Relaxed point defects in PbTiO3 (P4mm)

Each is one defect in a periodic cell, named by the atoms that it adds and removes. Nearby atoms may have rearranged, and its site needn't be the most stable one. Unless it was free, the lattice is the bulk crystal's, which may come from another functional.

Ti in place of one O atom (O35Pb12Ti13, charge +7, atomic moments summing to 0.9 μB), loosely relaxed in r2SCAN:
60
Lattice="7.6842 -3.8421 4.4854 3.8421 7.6842 -4.4854 -3.8421 7.6842 4.4854" pbc="T T T"
O 4.231 6.385 -2.989
Ti 5.824 5.592 -2.372
Ti 3.595 7.92 -1.961
O 5.342 8.53 -1.494
O 2.464 6.388 -1.071
O 2.356 9.25 -1.129
O 5.688 5.674 -0.593
O 2.036 1.882 -0.482
Pb 7.548 3.878 -0.038
Pb 3.894 4.056 -0.037
Pb 0.07 7.677 0.021
Pb 3.799 11.467 0.013
Pb 3.822 7.634 0.737
O 0.008 1.703 1.211
O 9.718 3.885 1.225
O 5.81 0.016 1.616
Ti 1.933 2.053 1.564
O 0.059 5.788 1.601
O 7.648 5.757 1.637
Ti 9.501 5.889 1.637
O 3.778 1.787 1.707
O 7.737 1.941 1.73
Ti 9.56 1.961 1.747
O 5.71 3.844 1.653
O 0.056 9.541 1.677
O 1.885 11.481 1.683
O 3.79 5.719 1.829
O 5.75 7.677 1.783
O 3.841 9.59 1.826
O 1.839 3.809 1.881
O 1.939 7.663 1.907
Ti 5.68 1.934 2.048
Ti 5.799 5.681 2.199
Ti -1.833 9.627 2.169
Ti 1.835 5.692 2.31
Ti 1.869 9.604 2.295
Ti 5.809 9.632 2.308
O 5.757 1.913 3.825
O -1.77 5.634 3.821
O 5.668 -1.706 3.89
O 5.851 5.704 3.957
O 1.822 9.688 4.042
O 1.798 5.696 4.072
O 5.92 9.482 4.086
Pb 7.512 0.196 4.274
Pb 3.658 0.118 4.375
Pb 0.119 7.629 4.409
Pb 7.688 7.556 4.425
Pb 3.933 3.881 4.626
Pb 3.849 7.587 4.619
O 5.835 0.045 6.012
O 3.793 1.914 6.195
O 5.776 3.866 6.197
O -0.071 5.918 6.191
O 5.985 7.729 6.211
O 3.903 5.801 6.259
O 1.874 3.847 6.367
Ti 5.817 1.921 6.567
Ti 1.863 5.828 6.599
Pb 3.822 3.88 8.368

Ti in place of one Pb atom (O36Pb11Ti13, charge +2), loosely relaxed in r2SCAN:
60
Lattice="7.6842 -3.8421 4.4854 3.8421 7.6842 -4.4854 -3.8421 7.6842 4.4854" pbc="T T T"
Ti 3.832 7.664 -3.643
O 3.835 5.922 -2.882
Ti 5.831 5.707 -2.396
O 1.795 1.777 -0.577
O 5.751 5.743 -0.641
O 1.892 5.763 -0.626
O 1.907 9.617 -0.643
Pb 7.686 3.832 -0.014
Pb 3.858 3.873 0.034
Pb 7.663 7.729 0.043
Pb -0.024 7.69 0.059
Pb 3.855 7.721 0.109
Pb 3.88 11.497 0.066
O 1.74 -0.011 1.586
O 5.812 -0.007 1.644
O -0.013 1.738 1.576
O 3.82 1.848 1.644
O 7.711 1.98 1.632
O 5.726 3.832 1.602
O 9.767 3.838 1.581
O 3.828 5.745 1.631
O 7.704 5.694 1.628
O 1.852 3.83 1.65
O -0.026 5.785 1.684
O 1.93 7.698 1.659
O 5.78 7.698 1.666
O -0.016 9.583 1.686
O 3.853 9.644 1.685
O 1.858 11.545 1.657
Ti 5.767 1.915 2.061
Ti 9.548 1.855 2.107
Ti 1.968 1.978 2.05
Ti 1.896 5.784 2.088
Ti 5.751 5.761 2.068
Ti 9.547 5.826 2.089
Ti 1.906 9.596 2.122
Ti 5.813 9.653 2.137
O 1.913 1.918 3.806
O 5.787 1.9 3.817
O 1.929 5.803 3.846
O 5.779 5.765 3.823
O 5.91 -2.033 3.871
O -2.055 5.9 3.906
O 1.915 9.595 3.881
O 5.934 9.757 3.884
Pb 7.643 0.051 4.496
Pb 3.866 3.846 4.497
Pb 3.828 7.633 4.513
Pb 7.654 7.64 4.507
Pb 0.045 7.657 4.485
O 3.852 1.904 6.067
O 5.743 3.841 6.1
O 1.93 3.857 6.071
O 3.869 5.78 6.073
O 5.8 -0.002 6.17
O 0.005 5.81 6.177
O 5.811 7.688 6.185
Ti 5.729 1.977 6.641
Ti 1.993 5.739 6.605
Ti 5.743 5.709 6.645

Ti in place of one Pb atom (O36Pb11Ti13, charge +1, atomic moments summing to 0.8 μB), loosely relaxed in r2SCAN:
60
Lattice="7.6842 -3.8421 4.4854 3.8421 7.6842 -4.4854 -3.8421 7.6842 4.4854" pbc="T T T"
Ti 3.831 7.667 -3.644
O 3.838 5.844 -2.882
Ti 5.816 5.723 -2.398
O 1.887 1.868 -0.583
O 5.766 5.749 -0.64
O 1.896 5.757 -0.626
O 1.913 9.616 -0.641
Pb 7.719 3.835 0.012
Pb 3.861 3.865 0.032
Pb 7.676 7.716 0.036
Pb -0.022 11.528 0.036
Pb -0.023 7.688 0.052
Pb 3.858 7.716 0.072
Pb 3.866 11.504 0.056
O 1.819 -0.009 1.586
O 5.796 -0.003 1.639
O -0.009 1.821 1.577
O 3.83 1.877 1.639
O 7.702 1.954 1.637
O 1.878 3.835 1.644
O 5.738 3.835 1.613
O 9.69 3.839 1.587
O 7.695 5.723 1.639
O 3.832 5.754 1.621
O 1.925 7.694 1.643
O 5.772 7.692 1.65
O -0.017 5.779 1.668
O -0.009 9.586 1.67
O 3.849 9.626 1.662
O 1.884 11.537 1.657
Ti 5.766 1.918 2.071
Ti 9.562 1.871 2.105
Ti 1.958 1.965 2.056
Ti 1.903 5.777 2.079
Ti 5.751 5.76 2.071
Ti 9.564 5.81 2.088
Ti 1.911 9.598 2.107
Ti 5.796 9.636 2.133
O 1.919 1.925 3.814
O 5.776 1.907 3.826
O 1.934 5.792 3.838
O 5.765 5.766 3.827
O 5.813 -1.946 3.874
O -1.969 5.814 3.897
O 1.916 9.594 3.866
O 5.844 9.663 3.88
Pb 7.651 0.01 4.51
Pb 3.857 3.845 4.531
Pb 3.826 7.641 4.52
Pb 0.004 7.665 4.511
O 3.848 1.903 6.094
O 5.757 3.843 6.119
O 1.919 3.854 6.098
O 3.859 5.778 6.104
O 5.781 0 6.156
O 0.004 5.787 6.156
O 5.792 7.686 6.17
Ti 5.742 1.958 6.635
Ti 5.753 5.729 6.641
Ti 1.966 5.754 6.613

Pb in place of one O atom (O35Pb13Ti12, charge +2), loosely relaxed in r2SCAN:
60
Lattice="7.6842 -3.8421 4.4854 3.8421 7.6842 -4.4854 -3.8421 7.6842 4.4854" pbc="T T T"
O 3.837 5.776 -2.933
Ti 5.716 5.808 -2.466
O 1.976 2.118 -0.709
O 2.026 5.882 -0.699
O 5.727 5.885 -0.709
O 2.049 9.57 -0.681
Pb 3.923 3.938 -0.035
Pb 0.009 7.662 0.044
Pb 0.002 11.522 0.006
Pb 7.617 3.826 0.055
Pb 3.651 7.523 0.129
Pb 7.773 7.511 0.182
Pb 3.691 11.634 0.177
Ti 1.902 1.806 1.223
O 1.913 -0.032 1.388
O -0.028 1.934 1.406
O 3.829 1.913 1.48
O 1.924 3.867 1.52
O 5.734 -0.002 1.6
O 9.594 3.861 1.566
O -0.01 5.765 1.608
O 3.839 5.78 1.647
O 0.008 9.6 1.59
O 1.908 11.534 1.643
O 7.648 1.926 1.688
O 5.728 3.868 1.653
O 7.663 5.774 1.691
O 1.907 7.666 1.651
O 3.813 9.612 1.833
O 5.744 7.659 1.92
Ti 9.574 1.942 1.997
Ti 9.668 5.734 2.047
Ti 5.679 1.93 2.057
Ti 1.892 5.65 2.09
Ti 1.934 9.592 2.133
Ti 5.74 5.757 2.202
Ti 5.719 9.571 2.241
Pb 1.914 1.94 3.846
O 5.625 1.91 3.826
O 5.627 -1.764 3.906
O -1.801 5.626 3.902
O 1.878 5.654 3.865
O 1.896 9.603 3.892
O 5.684 5.654 3.987
O 5.717 9.623 4.068
Pb 7.485 11.389 4.348
Pb 7.586 0.127 4.418
Pb 0.185 7.567 4.383
Pb 3.821 7.727 4.539
Pb 3.96 3.961 4.734
O 5.75 0.005 6.087
O -0.011 5.765 6.082
O 5.762 7.702 6.084
O 5.757 3.842 6.178
O 3.837 5.768 6.161
O 3.854 1.935 6.409
O 1.911 3.879 6.425
Ti 5.812 5.821 6.48
Ti 5.749 1.897 6.624
Ti 1.889 5.768 6.621

Pb in place of one O atom (O35Pb13Ti12, charge +4), loosely relaxed in r2SCAN:
60
Lattice="7.6842 -3.8421 4.4854 3.8421 7.6842 -4.4854 -3.8421 7.6842 4.4854" pbc="T T T"
O 3.846 5.805 -2.851
Ti 5.709 5.921 -2.354
Pb 4.714 9.607 -0.881
O 2.003 1.909 -0.708
O 2.214 9.612 -0.709
O 1.983 5.758 -0.621
O 5.705 5.825 -0.591
Pb 4.133 3.906 -0.12
Pb 0.02 7.632 0.047
Pb 7.693 3.851 0.072
Pb 7.668 7.648 0.128
Pb 0.026 11.551 0.054
Pb 3.638 7.265 0.249
Ti 2.102 1.928 1.109
O 0.004 1.938 1.482
O 3.901 1.917 1.479
O 5.787 0.002 1.607
O 9.595 3.846 1.62
O 0.042 9.583 1.582
O 1.878 0.13 1.689
O 7.697 1.905 1.689
O 1.898 3.721 1.695
O 5.785 3.854 1.653
O -0.018 5.712 1.651
O 3.822 5.655 1.736
O 7.676 5.784 1.73
O 1.912 7.608 1.718
O 3.862 9.599 1.674
O 1.907 11.597 1.697
O 5.716 7.659 1.809
Ti 9.605 5.76 2.017
Ti 5.789 1.929 2.091
Ti 9.602 1.924 2.076
Ti 1.857 5.607 2.138
Ti 1.992 9.609 2.055
Ti 5.79 5.759 2.234
Ti 5.724 9.597 2.245
O 1.947 9.617 3.82
O 5.733 -1.847 3.898
O 5.732 1.901 3.856
O 1.852 5.691 3.904
O -1.906 5.774 3.855
O 5.755 5.703 4.012
O 5.75 9.621 4.007
Pb 0.294 7.646 4.338
Pb 7.526 0.104 4.411
Pb 7.555 11.446 4.433
Pb 3.86 7.694 4.54
Pb 3.839 3.868 4.592
Pb -0.239 4.272 4.683
O 5.721 0.022 6.069
O 5.766 3.822 6.076
O 3.859 5.735 6.136
O 5.798 7.672 6.113
O 3.777 1.929 6.184
O -0.036 5.872 6.172
O 1.878 3.853 6.253
Ti 5.814 5.766 6.386
Ti 5.718 1.927 6.555
Ti 1.939 5.763 6.619

Pb in place of one O atom (O35Pb13Ti12, charge +3, atomic moments summing to 0.8 μB), loosely relaxed in r2SCAN:
60
Lattice="7.6842 -3.8421 4.4854 3.8421 7.6842 -4.4854 -3.8421 7.6842 4.4854" pbc="T T T"
O 3.834 5.777 -2.901
Ti 5.717 5.826 -2.435
O 1.97 2.031 -0.716
O 2.008 5.846 -0.658
O 5.727 5.841 -0.674
O 2.029 9.588 -0.648
Pb 3.974 3.953 -0.038
Pb 0.022 7.657 0.036
Pb 0.018 11.527 0.016
Pb 7.621 3.833 0.085
Pb 3.665 7.518 0.14
Pb 3.652 11.667 0.147
Pb 7.769 7.497 0.169
Ti 1.912 1.85 1.145
O 1.909 0.006 1.475
O 0.004 1.927 1.492
O 3.807 1.915 1.545
O 5.734 -0.005 1.611
O 1.918 3.814 1.595
O 9.6 3.857 1.608
O -0.017 5.752 1.609
O 0.007 9.601 1.591
O 1.909 11.545 1.632
O 7.649 1.921 1.707
O 5.73 3.865 1.666
O 3.836 5.763 1.651
O 7.668 5.773 1.702
O 1.911 7.659 1.652
O 5.739 7.676 1.844
O 3.84 9.607 1.758
Ti 9.573 1.939 2.045
Ti 5.682 1.923 2.082
Ti 1.885 5.652 2.09
Ti 9.666 5.737 2.082
Ti 1.948 9.591 2.104
Ti 5.742 5.771 2.197
Ti 5.722 9.585 2.279
Pb 1.907 1.99 3.782
O 5.657 -1.807 3.885
O 5.661 1.893 3.85
O -1.836 5.661 3.874
O 1.871 5.689 3.86
O 1.903 9.609 3.862
O 5.689 5.685 3.984
O 5.723 9.622 4.061
Pb 7.544 0.138 4.415
Pb 0.186 7.562 4.387
Pb 7.5 11.397 4.405
Pb 3.798 7.73 4.548
Pb 3.977 3.991 4.683
O 5.746 -0.003 6.085
O 5.751 3.844 6.135
O -0.017 5.766 6.081
O 3.835 5.763 6.131
O 5.763 7.697 6.109
O 3.82 1.926 6.317
O 1.913 3.846 6.333
Ti 5.816 5.822 6.441
Ti 5.731 1.908 6.591
Ti 1.892 5.749 6.601

Pb in place of one O atom (O35Pb13Ti12, charge +5, atomic moments summing to 0.9 μB), loosely relaxed in r2SCAN:
60
Lattice="7.6842 -3.8421 4.4854 3.8421 7.6842 -4.4854 -3.8421 7.6842 4.4854" pbc="T T T"
O 3.855 5.802 -2.917
Ti 5.683 5.954 -2.374
Pb 4.524 9.599 -0.993
O 2.179 9.629 -0.805
O 2.044 1.911 -0.715
O 2.086 5.82 -0.636
O 5.591 5.901 -0.605
Pb 4.119 3.924 -0.141
Pb 0.049 7.629 0.032
Pb 0.075 11.535 0.032
Pb 7.68 3.831 0.052
Pb 7.648 7.698 0.097
Pb 3.711 7.288 0.37
Pb 3.712 11.912 0.366
Ti 2.128 1.932 1.097
O -0.019 1.943 1.379
O 3.908 1.913 1.488
O 5.795 -0.003 1.628
O 9.594 3.85 1.557
O 0.002 5.713 1.618
O 0.064 9.577 1.578
O 1.856 0.144 1.679
O 7.709 1.91 1.703
O 1.887 3.711 1.703
O 5.788 3.863 1.654
O 7.646 5.813 1.693
O 1.93 7.6 1.738
O 3.843 9.597 1.687
O 1.92 11.591 1.721
O 3.816 5.635 1.766
O 5.665 7.651 1.811
Ti 9.557 5.773 1.915
Ti 5.79 1.938 2.086
Ti 9.626 1.936 2.054
Ti 1.841 5.576 2.149
Ti 1.983 9.597 2.099
Ti 5.791 5.729 2.258
Ti 5.722 9.587 2.256
O 5.722 1.916 3.847
O 5.723 -1.814 3.935
O 1.772 5.629 3.921
O -1.802 5.699 3.877
O 1.955 9.609 3.861
O 5.766 5.682 4.035
O 5.716 9.608 4.013
Pb 0.288 7.624 4.337
Pb 7.534 0.119 4.375
Pb 7.557 11.45 4.393
Pb 3.853 3.839 4.613
Pb 3.882 7.696 4.569
O 5.719 0.042 6.016
O 5.782 3.806 6.099
O 5.808 7.67 6.122
O 3.774 1.927 6.235
O 3.858 5.713 6.17
O -0.037 5.894 6.217
O 1.83 3.862 6.283
Ti 5.836 5.759 6.382
Ti 5.754 1.908 6.577
Ti 1.965 5.802 6.658

Pb in place of one Ti atom (O36Pb13Ti11, charge -2), loosely relaxed in r2SCAN:
60
Lattice="7.6842 -3.8421 4.4854 3.8421 7.6842 -4.4854 -3.8421 7.6842 4.4854" pbc="T T T"
O 3.838 5.719 -2.948
Ti 5.773 5.743 -2.503
O 1.967 5.886 -0.772
O 1.982 1.967 -0.724
O 5.774 5.887 -0.731
O 2.044 9.566 -0.709
Pb 7.678 3.847 -0.024
Pb 3.827 3.858 -0.025
Pb -0.003 7.656 0.025
Pb 3.875 7.689 0.1
Pb 7.623 7.709 0.121
Pb 3.89 11.49 0.103
O 5.86 9.61 0.152
O 1.921 -0.193 1.328
O -0.226 1.928 1.299
O 4.012 1.938 1.408
O 1.924 4.058 1.357
O 9.555 3.845 1.516
O 5.776 0.001 1.589
O 7.68 1.905 1.576
O 5.793 3.866 1.598
O 0.002 5.794 1.586
O 3.869 5.795 1.635
O 7.646 5.769 1.644
O 1.917 7.693 1.599
O 0.007 9.591 1.566
O 1.922 11.491 1.599
O 3.806 9.58 1.773
O 5.775 7.629 1.852
Ti 5.775 1.936 2.036
Ti 9.618 1.951 1.957
Ti 9.568 5.765 2.008
Ti 1.926 5.785 2.064
Ti 1.908 9.605 2.078
Ti 5.754 9.592 2.1
Ti 5.747 5.723 2.162
Pb 1.875 1.92 2.307
O 5.603 -1.799 3.849
O 5.692 1.946 3.812
O 1.921 5.634 3.828
O 1.926 9.613 3.831
O -1.791 5.603 3.883
O 5.741 5.666 3.927
O 5.735 9.577 3.962
Pb 7.672 0.016 4.446
Pb 0.005 7.704 4.465
Pb 3.864 7.701 4.508
Pb 7.668 7.703 4.473
Pb 3.803 3.779 4.665
O 5.742 0.027 6.09
O 0.023 5.728 6.064
O 5.752 7.674 6.058
O 5.781 3.823 6.16
O 3.833 5.755 6.163
O 3.903 1.939 6.385
O 1.919 3.884 6.352
Ti 5.769 5.76 6.503
Ti 5.805 1.884 6.622
Ti 1.89 5.807 6.59
Pb 3.816 3.836 8.903

Pb in place of one Ti atom (O36Pb13Ti11, charge -1, atomic moments summing to 0.9 μB), loosely relaxed in r2SCAN:
60
Lattice="7.6842 -3.8421 4.4854 3.8421 7.6842 -4.4854 -3.8421 7.6842 4.4854" pbc="T T T"
O 3.834 5.732 -2.92
Ti 5.77 5.737 -2.463
O 1.966 1.958 -0.692
O 1.952 5.835 -0.715
O 5.766 5.836 -0.698
O 1.983 9.577 -0.679
Pb 7.68 3.845 -0.008
Pb 3.839 3.86 -0.012
Pb -0.015 7.672 0.038
Pb 3.857 7.68 0.083
Pb 7.647 7.697 0.095
Pb 3.87 11.509 0.087
O 1.919 -0.144 1.415
O -0.162 1.923 1.411
O 1.923 4.003 1.44
O 3.982 1.929 1.46
O 5.781 -0.004 1.609
O 7.689 1.909 1.591
O 9.571 3.837 1.555
O 5.789 3.86 1.611
O -0.003 5.786 1.611
O 3.859 5.792 1.641
O 7.659 5.763 1.634
O 1.915 7.692 1.615
O 0.006 9.599 1.591
O 1.916 11.504 1.606
O 5.775 7.647 1.75
O 3.816 9.588 1.706
Ti 9.618 1.939 2.016
Ti 9.561 5.763 2.044
Ti 5.792 1.932 2.051
Ti 5.748 5.738 2.133
Ti 1.919 5.791 2.079
Ti 1.915 9.606 2.08
Ti 5.758 9.599 2.067
Pb 1.903 1.923 2.242
O 5.681 -1.86 3.85
O 5.729 1.939 3.821
O 1.92 5.69 3.842
O 1.935 9.613 3.834
O -1.853 5.669 3.873
O 5.757 5.708 3.897
O 5.736 9.586 3.867
O 1.974 1.92 4.398
Pb 7.653 11.514 4.443
Pb 7.66 0.019 4.471
Pb 0.017 7.682 4.478
Pb 3.86 7.691 4.513
Pb 7.669 7.69 4.489
Pb 3.826 3.812 4.618
O 5.743 0.018 6.104
O 5.772 3.833 6.145
O 0.017 5.734 6.085
O 3.841 5.755 6.143
O 5.753 7.68 6.073
O 1.92 3.867 6.241
O 3.877 1.931 6.257
Ti 5.77 5.765 6.532
Ti 5.785 1.899 6.606
Ti 1.908 5.79 6.582
